Relaxed structures: W3VSe8

In W3VSe8, every Se atom was replaced by S or Te. Each began in the structure of W3VSe8, and the atoms and the lattice relaxed within its symmetry.

W3VS8 (P-6m2), spin-polarized, relaxed in rev-vdW-DF2 (VASP):
{"group": "P-6m2", "cell": {"a": 3.172, "c": 24.469}, "sites": [["S", "2g", 0, 0, 0.4356], ["S", "2h", "1/3", "2/3", 0.0604], ["S", "2i", "2/3", "1/3", 0.1804], ["S", "2i", "2/3", "1/3", 0.3091], ["V", "1a", 0, 0, 0], ["W", "1d", "1/3", "2/3", 0.5], ["W", "2h", "1/3", "2/3", 0.2448]]}

W3VS8 (P-6m2), held on the lattice of W3VSe8, spin-polarized, relaxed in rev-vdW-DF2 (VASP):
{"group": "P-6m2", "cell": {"a": 3.311, "c": 26.045}, "sites": [["S", "2g", 0, 0, 0.4411], ["S", "2h", "1/3", "2/3", 0.0559], ["S", "2i", "2/3", "1/3", 0.1818], ["S", "2i", "2/3", "1/3", 0.2995], ["V", "1a", 0, 0, 0], ["W", "1d", "1/3", "2/3", 0.5], ["W", "2h", "1/3", "2/3", 0.2406]]}
